Relaxed structures from a DFT study of one Hf atom on free-standing monolayer GaS with one S vacancy in the upper face

They can include metastable forms and reference structures, such as a clean host or a free molecule. Learned potentials proposed many of the starting structures, and made any amorphous part.

A slab (Ga32HfS31, net moment 2 μB), relaxed in r2SCAN+rVV10:
64
Lattice="14.3082 0 0 -7.1541 12.3913 0 0 0 19" pbc="T T F"
S 14.124 0.022 6.39
S -3.327 12.28 6.599
S 1.813 3.232 6.722
S 7.194 0.003 6.845
S -1.805 3.149 6.783
S 0.007 6.203 6.848
S -5.37 9.332 6.819
S -1.751 9.261 6.822
S 5.39 3.116 6.888
S 8.951 3.101 6.859
S -3.586 6.218 6.855
S 3.603 6.21 6.891
S 7.14 6.214 6.859
S 1.798 9.282 6.884
S 5.352 9.269 6.856
S 3.541 12.361 6.853
Hf 1.842 0.923 7.42
Ga 12.524 1.043 7.802
Ga 7.107 10.465 7.8
Ga 8.959 1.035 7.941
Ga -0.032 4.144 7.905
Ga 10.735 4.147 7.92
Ga 7.191 4.163 7.945
Ga -1.779 7.223 7.929
Ga 8.926 7.266 7.9
Ga -3.537 10.276 7.892
Ga 0.009 10.328 7.931
Ga 5.433 1.053 7.953
Ga 3.607 4.145 7.976
Ga 1.796 7.218 7.956
Ga 5.377 7.247 7.996
Ga 3.59 10.303 7.977
Ga 7.511 11.674 9.848
Ga 2.209 1.185 10.01
Ga 12.675 0.786 10.275
Ga 0.03 4.057 10.345
Ga 8.889 7.34 10.332
Ga -3.554 10.398 10.336
Ga 5.463 1.026 10.392
Ga 8.992 1.03 10.373
Ga 3.557 4.125 10.407
Ga 10.771 4.101 10.361
Ga 7.204 4.175 10.383
Ga -1.796 7.22 10.363
Ga 1.775 7.197 10.395
Ga 5.368 7.271 10.446
Ga -0.014 10.316 10.372
Ga 3.593 10.262 10.425
S 8.739 9.594 11.101
S 12.584 2.929 11.332
S 3.656 0.04 11.433
S 1.788 3.009 11.426
S 5.407 3.115 11.415
S 8.98 3.099 11.448
S -0.027 6.13 11.421
S 10.698 6.228 11.399
S -1.823 9.291 11.429
S 1.731 9.266 11.447
S 3.646 12.374 11.395
S 3.562 6.17 11.475
S 7.19 6.24 11.47
S 0.074 12.372 11.473
S 5.223 9.223 11.621
Ga 6.869 10.892 12.61

A slab (Ga32HfS31, net moment 2 μB), relaxed in r2SCAN+rVV10:
64
Lattice="14.3082 0 0 -7.1541 12.3913 0 0 0 19" pbc="T T F"
S -0.102 0.448 6.412
S 1.808 3.334 7.594
S -3.42 12.255 7.624
S -1.837 3.252 7.667
S 7.209 0.019 7.826
S 10.774 0.007 7.775
S 5.363 3.103 7.83
S 8.93 3.115 7.812
S 3.624 6.248 7.83
S -3.591 6.251 7.837
S 0.014 6.28 7.793
S -1.753 9.29 7.834
S 5.417 9.351 7.847
S 7.16 6.233 7.907
S -5.375 9.327 7.865
S 1.845 9.331 7.862
Hf 1.544 0.937 8.042
Ga 12.849 1.012 8.202
Ga -0.036 4.186 8.782
Ga 5.35 1.025 8.884
Ga 9.007 1.053 8.883
Ga 7.15 4.132 8.911
Ga 3.578 4.151 8.892
Ga 10.716 4.162 8.86
Ga -1.775 7.242 8.904
Ga 1.824 7.25 8.897
Ga -3.544 10.3 8.909
Ga 0.033 10.35 8.897
Ga 3.644 10.376 8.921
Ga 5.373 7.297 8.952
Ga 8.951 7.268 8.962
Ga 7.175 10.342 8.978
Ga -0.012 0.185 10.122
Ga 2.291 1.318 10.697
Ga 0.032 4.083 11.218
Ga 5.331 0.978 11.324
Ga 8.946 1.03 11.329
Ga 3.54 4.134 11.327
Ga 7.141 4.106 11.343
Ga 10.714 4.101 11.293
Ga -1.77 7.212 11.337
Ga 1.794 7.206 11.336
Ga 7.174 9.661 11.279
Ga 0.01 10.318 11.33
Ga 5.33 7.211 11.404
Ga 8.999 7.19 11.408
Ga -3.584 10.331 11.355
Ga 3.609 10.296 11.371
Ga 12.537 0.876 11.492
S 3.484 0.014 12.335
S 1.761 3.014 12.284
S 12.54 3.022 12.286
S 5.338 3.067 12.369
S 8.948 3.085 12.411
S -3.526 6.128 12.436
S 0.007 6.131 12.366
S 7.158 6.169 12.43
S -1.776 9.285 12.405
S 1.791 9.276 12.408
S 0.011 12.385 12.398
S 3.558 6.177 12.459
S 3.556 12.354 12.488
S -5.278 9.239 12.571
S 5.327 9.261 12.588

A slab (Ga32HfS31, net moment 2 μB), relaxed in r2SCAN+rVV10:
64
Lattice="14.3082 0 0 -7.1541 12.3913 0 0 0 19" pbc="T T F"
S -0.034 0.175 6.674
S 5.248 9.26 6.731
S 10.619 0.014 6.825
S -1.811 3.248 6.822
S 7.054 0.034 7.015
S 5.337 3.11 7.049
S 8.914 3.135 6.988
S 3.564 6.207 7.018
S -0.012 6.269 6.962
S 1.72 9.324 6.98
S 8.914 9.322 6.986
S 1.778 3.057 7.145
S 7.174 6.224 7.059
S -3.618 6.274 7.1
S -1.871 9.355 7.108
S 3.435 0.019 7.264
Ga 6.982 10.465 7.653
Ga 12.441 1.122 7.797
Ga 3.573 10.357 7.932
Ga 8.904 1.044 8.013
Ga 10.742 4.144 8.029
Ga -0.033 4.194 7.999
Ga 5.358 7.308 8.011
Ga 5.296 1.053 8.141
Ga 7.141 4.143 8.099
Ga 3.556 4.154 8.111
Ga -1.778 7.269 8.114
Ga 1.77 7.268 8.062
Ga -0.034 10.37 8.099
Ga 8.906 7.327 8.17
Ga -3.692 10.316 8.23
Ga 1.524 0.967 8.331
Ga 7.119 11.169 9.916
Ga 12.672 0.915 10.219
Ga 0.001 4.215 10.435
Ga 3.688 10.394 10.389
Ga 8.965 1.042 10.456
Ga 7.195 4.14 10.537
Ga 10.817 4.053 10.461
Ga 3.692 4.234 10.536
Ga -1.712 7.24 10.548
Ga 1.84 7.28 10.501
Ga 5.488 7.368 10.457
Ga 0.064 10.362 10.529
Ga 5.38 1.086 10.569
Ga 8.995 7.258 10.635
Ga -3.591 10.204 10.69
Hf 1.218 0.854 11.154
S 5.692 9.547 11.338
S 10.831 0.055 11.422
S -1.655 2.954 11.471
S 1.823 3.21 11.536
S 1.924 9.362 11.535
S 7.179 0.033 11.612
S 9.002 3.092 11.563
S -3.484 6.103 11.558
S 0.073 6.218 11.613
S 7.163 6.217 11.6
S 3.685 6.335 11.565
S -1.657 9.289 11.649
S -3.673 12.387 11.566
S 5.4 3.135 11.665
S -5.009 9.042 12.126
Ga 7.772 10.814 12.326

A slab (Ga32HfS31, net moment 2 μB), relaxed in r2SCAN+rVV10:
64
Lattice="14.3082 0 0 -7.1541 12.3913 0 0 0 19" pbc="T T F"
S 6.927 12.238 6.656
S 5.269 9.153 7.246
S -1.838 3.199 7.301
S 9.012 9.16 7.292
S 3.416 12.375 7.256
S 8.849 3.079 7.374
S 7.096 6.102 7.383
S -0.019 6.21 7.375
S 10.708 6.163 7.394
S -1.803 9.272 7.373
S 1.728 9.262 7.376
S 5.233 3.013 7.542
S 3.492 6.086 7.46
S -0.174 12.383 7.486
S -3.889 12.369 7.862
Ga 12.499 0.978 8.007
Ga 7.108 10.285 8.004
S 1.648 2.886 8.081
Ga 8.848 1.02 8.445
Ga 10.66 4.094 8.443
Ga -1.81 7.226 8.446
Ga 5.323 7.159 8.444
Ga 8.893 7.155 8.44
Ga 3.549 10.308 8.352
Ga 7.082 4.068 8.515
Ga 1.745 7.219 8.501
Ga -3.599 10.214 8.539
Ga -0.048 10.294 8.49
Ga -0.157 4.23 8.572
Ga 5.202 0.976 8.669
Ga 3.553 4.108 8.685
Hf 0.765 0.383 8.906
Ga 12.99 1.007 10.558
Ga 1.249 2.19 10.564
Ga 7.345 10.701 10.573
Ga 2.353 0.004 10.823
Ga 3.697 10.401 10.764
Ga 9.06 1.049 10.865
Ga 10.722 4.092 10.882
Ga -1.764 7.25 10.895
Ga 8.928 7.202 10.875
Ga 5.455 7.332 10.866
Ga 0.065 10.328 10.933
Ga 7.142 4.107 10.962
Ga -0.19 4.418 11.033
Ga 1.827 7.303 10.95
Ga -3.441 10.067 10.999
Ga 5.446 1.016 11.104
Ga 3.668 4.295 11.109
S 11.018 0.102 11.69
S 5.595 9.495 11.706
S 12.509 3.02 11.906
S -3.563 6.183 11.932
S 8.885 9.283 11.887
S 1.932 9.393 11.943
S 8.956 3.083 11.992
S 7.158 6.198 11.981
S 0.169 12.385 12.021
S -0.006 6.393 12.118
S 3.677 6.405 12.058
S -1.651 9.212 12.092
S 5.386 3.109 12.153
S 1.75 3.54 12.22
S -3.254 12.124 12.344

A slab (Ga32HfS31, net moment 2 μB), relaxed in r2SCAN+rVV10:
64
Lattice="14.3082 0 0 -7.1541 12.3913 0 0 0 19" pbc="T T F"
S 7.119 12.073 6.823
S -5.2 9.133 7.029
S 5.219 9.14 7.053
S 1.739 3.282 7.21
S -3.448 12.335 7.229
S 7.211 0.011 7.335
S 10.788 0.006 7.347
S -3.503 6.089 7.322
S 3.55 6.131 7.285
S 7.16 6.153 7.269
S -1.738 9.267 7.302
S 1.78 9.279 7.316
S 12.566 2.987 7.445
S 5.36 3.08 7.37
S 8.981 3.074 7.36
S -0.006 6.166 7.38
Hf 1.663 1.021 7.985
Ga 7.16 9.989 8.013
Ga 5.337 7.199 8.304
Ga 8.991 7.181 8.287
Ga -3.586 10.236 8.305
Ga 3.618 10.295 8.323
Ga 12.754 0.791 8.364
Ga 5.417 1.024 8.448
Ga 9 1.017 8.439
Ga 7.18 4.125 8.394
Ga -1.783 7.221 8.408
Ga 1.812 7.214 8.395
Ga 0.021 10.334 8.398
Ga -0.055 4.137 8.519
Ga 3.59 4.124 8.467
Ga 10.769 4.065 8.464
Ga 0.008 0.286 10.24
Ga 7.135 10.284 10.413
Ga 2.278 1.434 10.534
Ga 5.369 7.294 10.747
Ga 8.937 7.306 10.724
Ga 7.159 4.172 10.825
Ga -1.794 7.285 10.838
Ga 1.821 7.29 10.833
Ga -3.61 10.389 10.752
Ga 0.014 10.372 10.832
Ga 3.645 10.39 10.774
Ga 5.384 1.025 10.881
Ga 8.958 1.085 10.88
Ga 3.578 4.245 10.905
Ga 10.708 4.206 10.903
Ga 0.024 4.181 10.973
Ga 12.644 1.177 11.569
S 8.864 9.39 11.723
S 7.161 6.266 11.82
S 5.457 9.372 11.761
S 3.56 0.021 11.902
S 7.184 0.024 11.949
S 5.374 3.135 11.893
S -3.621 6.305 11.889
S 0.019 6.303 11.928
S 3.618 6.314 11.937
S -1.818 9.366 11.86
S 1.836 9.366 11.867
S 10.705 0.02 12.001
S 8.925 3.149 11.95
S 1.839 3.189 12.019
S -1.83 3.375 12.177

A slab (Ga32HfS31, net moment 2 μB), relaxed in r2SCAN+rVV10:
64
Lattice="14.3082 0 0 -7.1541 12.3913 0 0 0 19" pbc="T T F"
S 7.366 11.873 5.98
S 1.723 3.268 6.975
S -5.268 9.19 7.074
S -1.707 9.301 7.097
S 5.336 9.27 7.132
S 3.638 0.008 7.151
S 7.238 0.041 7.235
S 5.371 3.097 7.17
S 8.957 3.109 7.25
S -1.832 3.176 7.179
S -3.551 6.193 7.189
S 3.592 6.209 7.17
S 7.162 6.178 7.155
S 0.012 6.275 7.151
S 1.841 9.357 7.166
S 10.934 0.09 7.265
Hf 1.31 0.904 7.461
Ga 7.209 10.443 7.833
Ga -3.519 10.287 8.128
Ga 3.565 4.125 8.205
Ga -0.066 4.213 8.209
Ga 5.393 7.238 8.234
Ga 8.958 7.205 8.217
Ga -1.775 7.274 8.23
Ga 1.812 7.286 8.226
Ga 0.04 10.344 8.241
Ga 5.398 1.042 8.253
Ga 9.086 1.039 8.303
Ga 12.916 1.092 8.27
Ga 7.147 4.142 8.269
Ga 10.741 4.156 8.305
Ga 3.626 10.405 8.251
Ga 1.611 0.855 10.245
Ga 7.201 10.921 10.356
Ga 12.179 1.22 10.617
Ga 8.904 7.23 10.645
Ga -3.505 10.324 10.551
Ga 5.349 1.069 10.683
Ga 8.936 1.058 10.749
Ga -0.036 4.122 10.656
Ga 3.495 4.088 10.651
Ga 7.112 4.172 10.711
Ga 10.708 4.19 10.749
Ga -1.779 7.255 10.675
Ga 1.793 7.261 10.66
Ga 5.395 7.318 10.659
Ga 0.021 10.334 10.685
Ga 3.586 10.399 10.69
S -5.441 9.44 11.46
S 5.528 9.496 11.544
S 1.693 2.899 11.584
S -3.701 12.389 11.598
S 0.014 6.2 11.73
S 3.58 6.203 11.693
S 7.117 0.016 11.772
S 5.304 3.121 11.76
S 8.9 3.146 11.8
S -3.599 6.283 11.776
S 7.136 6.25 11.782
S -1.787 9.32 11.753
S 1.817 9.311 11.766
S 10.686 0.009 11.919
S -1.801 3.169 11.866
Ga -6.013 11.616 13.02

A slab (Ga32HfS31, net moment 2 μB), relaxed in r2SCAN+rVV10:
64
Lattice="14.3082 0 0 -7.1541 12.3913 0 0 0 19" pbc="T T F"
S 6.813 12.08 6.41
S -1.75 3.303 7.624
S 3.357 12.291 7.591
S 5.254 9.176 7.668
S 3.5 0.018 7.846
S 7.083 0.016 7.831
S 8.937 3.095 7.831
S -0.017 6.23 7.834
S 3.534 6.158 7.837
S 7.142 6.179 7.812
S 10.685 6.236 7.825
S 1.707 9.265 7.794
S 8.914 9.33 7.774
S 1.762 3.075 7.865
S 5.328 3.086 7.909
S -1.852 9.326 7.862
Hf 12.718 0.87 8.04
Ga 7.006 10.625 8.201
Ga 3.545 10.27 8.782
Ga 8.921 1.024 8.892
Ga 7.153 4.129 8.912
Ga 10.743 4.123 8.883
Ga 0.005 4.174 8.909
Ga -1.829 7.247 8.897
Ga 1.768 7.235 8.905
Ga 5.343 7.202 8.861
Ga 8.89 7.277 8.883
Ga -0.038 10.348 8.897
Ga -3.656 10.361 8.921
Ga 1.767 1.046 8.979
Ga 5.3 1.006 8.953
Ga 3.535 4.12 8.963
Ga 7.002 12.293 10.118
Ga 12.018 1.325 10.696
Ga 3.598 10.379 11.218
Ga 8.956 1.001 11.327
Ga 2.355 1.385 11.28
Ga 7.18 4.134 11.343
Ga 10.793 4.131 11.323
Ga -1.789 7.242 11.33
Ga 5.397 7.23 11.294
Ga 8.94 7.236 11.328
Ga 1.791 7.254 11.338
Ga 0.014 10.344 11.336
Ga 5.396 1.012 11.405
Ga -0.002 4.123 11.354
Ga 3.58 4.201 11.409
Ga -3.57 10.372 11.371
Ga 7.277 10.424 11.491
S 10.816 0.02 12.285
S 12.551 3.011 12.332
S 5.418 9.351 12.286
S 5.385 3.117 12.43
S 8.981 3.091 12.369
S -3.58 6.21 12.398
S -0.001 6.212 12.405
S 7.161 6.209 12.412
S 3.607 6.276 12.437
S -1.777 9.306 12.407
S 1.838 9.333 12.366
S -5.327 9.297 12.486
S 0.024 12.386 12.46
S 1.79 3.203 12.571
S -3.531 12.376 12.59

A slab (Ga32S31), relaxed in r2SCAN+rVV10:
63
Lattice="14.3082 0 0 -7.1541 12.3913 0 0 0 19" pbc="T T F"
S -1.738 3.15 7.114
S 5.274 9.207 7.108
S -5.296 9.313 7.114
S 3.455 12.358 7.108
S 7.143 0.003 7.161
S 5.432 3.138 7.198
S 8.986 3.111 7.238
S -3.542 6.218 7.239
S 0.028 6.181 7.207
S 3.573 6.187 7.161
S 7.186 6.229 7.238
S -1.788 9.327 7.206
S 1.75 9.273 7.245
S 7.057 12.336 7.379
S 3.482 0.178 7.702
S 1.894 2.93 7.701
Ga 12.35 1.078 8.075
Ga 7.107 10.159 8.075
Ga 3.556 10.315 8.233
Ga 8.891 1.027 8.271
Ga 5.477 1.104 8.339
Ga 0.036 4.127 8.321
Ga 10.799 4.139 8.277
Ga 3.693 4.194 8.339
Ga 7.191 4.153 8.3
Ga 1.807 7.19 8.296
Ga 5.334 7.189 8.271
Ga -1.74 7.258 8.291
Ga 8.983 7.285 8.277
Ga -3.563 10.361 8.321
Ga -0.026 10.363 8.296
Ga 2.228 1.288 9.62
Ga 0.204 0.119 9.769
Ga 12.341 1.093 10.589
Ga 7.116 10.144 10.59
Ga 8.927 1.034 10.722
Ga 0.05 4.13 10.728
Ga 10.811 4.127 10.722
Ga 7.205 4.161 10.741
Ga 1.817 7.2 10.743
Ga 5.357 7.216 10.722
Ga -1.733 7.262 10.739
Ga 8.978 7.301 10.722
Ga 3.58 10.329 10.67
Ga -3.554 10.371 10.729
Ga -0.012 10.367 10.743
Ga 5.515 1.112 10.767
Ga 3.719 4.222 10.767
S 3.543 0.162 11.464
S 1.91 2.99 11.464
S -1.717 3.024 11.819
S 9.011 3.107 11.78
S -3.543 6.217 11.772
S 0.029 6.19 11.836
S 7.195 6.252 11.78
S -1.78 9.324 11.837
S 1.804 9.304 11.753
S 5.368 9.319 11.773
S -5.395 9.394 11.819
S 3.599 12.383 11.773
S 7.217 0 11.891
S 5.468 3.158 11.892
S 3.607 6.253 11.891
